Relaxed surfaces of Zr3Ru2Pb2 (I4/mmm)

Miller indices refer to the conventional cell with roughly a = 3.3 Å, c = 26.3 Å. A slab's termination, or an adsorbate's site, needn't be the most stable one. Unless it was free, the lattice is the bulk crystal's, which may come from another functional.

A (001) slab (4 Pb, 4 Ru and 6 Zr atoms), relaxed in r2SCAN:
14
Lattice="4.5883 0 0 0 4.5883 0 0 0 26.3097" pbc="T T F"
Pb 4.571 0 7.106
Pb 2.276 2.294 7.716
Zr 2.276 0 9.89
Zr 4.571 2.294 9.89
Ru 4.571 0 11.511
Ru 2.276 2.294 11.529
Zr 2.276 0 13.167
Zr 4.571 2.294 13.167
Ru 4.571 0 14.823
Ru 2.276 2.294 14.805
Zr 2.276 0 16.444
Zr 4.571 2.294 16.444
Pb 2.276 2.294 18.618
Pb 4.571 0 19.229

A (001) slab with H added as an adsorbate (1 H, 8 Pb, 8 Ru and 12 Zr atoms), relaxed in r2SCAN with the first 20 atoms held:
29
Lattice="4.5883 4.5883 0 -4.5883 4.5883 0 0 0 26.3097" pbc="T T F"
Pb -0.018 4.588 5.856
Pb 4.571 4.588 5.856
Pb 2.276 2.294 6.466
Pb 2.276 6.882 6.466
Zr -0.018 2.294 8.64
Zr -2.312 4.588 8.64
Zr 2.276 4.588 8.64
Zr -0.018 6.882 8.64
Ru 2.276 2.294 10.279
Ru -0.018 4.588 10.261
Ru 4.571 4.588 10.261
Ru 2.276 6.882 10.279
Zr -0.018 2.294 11.917
Zr -2.312 4.588 11.917
Zr 2.276 4.588 11.917
Zr -0.018 6.882 11.917
Ru 2.276 2.294 13.555
Ru -0.018 4.588 13.573
Ru 4.571 4.588 13.573
Ru 2.276 6.882 13.555
Zr -0.018 2.259 15.209
Zr -2.347 4.588 15.209
Zr 2.311 4.588 15.209
Zr -0.018 6.917 15.209
Pb -0.018 4.588 17.282
Pb 4.571 4.588 17.386
Pb 2.276 2.294 17.907
Pb 2.276 6.882 17.907
H 4.571 4.588 19.178

A (001) slab with H added as an adsorbate (1 H, 8 Pb, 8 Ru and 12 Zr atoms), relaxed in r2SCAN with the first 20 atoms held:
29
Lattice="4.5883 4.5883 0 -4.5883 4.5883 0 0 0 26.3097" pbc="T T F"
Pb -0.018 4.588 5.856
Pb 4.571 4.588 5.856
Pb 2.276 2.294 6.466
Pb 2.276 6.882 6.466
Zr -0.018 2.294 8.64
Zr -2.312 4.588 8.64
Zr 2.276 4.588 8.64
Zr -0.018 6.882 8.64
Ru 2.276 2.294 10.279
Ru -0.018 4.588 10.261
Ru 4.571 4.588 10.261
Ru 2.276 6.882 10.279
Zr -0.018 2.294 11.917
Zr -2.312 4.588 11.917
Zr 2.276 4.588 11.917
Zr -0.018 6.882 11.917
Ru 2.276 2.294 13.555
Ru -0.018 4.588 13.573
Ru 4.571 4.588 13.573
Ru 2.276 6.882 13.555
Zr -0.018 2.294 15.192
Zr -2.312 4.588 15.208
Zr 2.276 4.588 15.195
Zr -0.018 6.882 15.192
H -2.312 4.588 17.2
Pb 2.276 2.341 17.528
Pb 2.276 6.836 17.528
Pb -4.571 4.588 17.912
Pb -0.053 4.588 17.912

A (001) slab (8 Pb, 8 Ru and 12 Zr atoms), relaxed in r2SCAN with the first 20 atoms held:
28
Lattice="4.5883 4.5883 0 -4.5883 4.5883 0 0 0 26.3097" pbc="T T F"
Pb -0.018 4.588 5.856
Pb 4.571 4.588 5.856
Pb 2.276 2.294 6.466
Pb 2.276 6.882 6.466
Zr -0.018 2.294 8.64
Zr -2.312 4.588 8.64
Zr 2.276 4.588 8.64
Zr -0.018 6.882 8.64
Ru 2.276 2.294 10.279
Ru -0.018 4.588 10.261
Ru 4.571 4.588 10.261
Ru 2.276 6.882 10.279
Zr -0.018 2.294 11.917
Zr -2.312 4.588 11.917
Zr 2.276 4.588 11.917
Zr -0.018 6.882 11.917
Ru 2.276 2.294 13.555
Ru -0.018 4.588 13.573
Ru 4.571 4.588 13.573
Ru 2.276 6.882 13.555
Zr -0.018 2.286 15.201
Zr -2.32 4.588 15.201
Zr 2.284 4.588 15.201
Zr -0.018 6.89 15.201
Pb -0.018 4.588 17.326
Pb 4.571 4.588 17.387
Pb 2.276 2.294 17.998
Pb 2.276 6.882 17.998
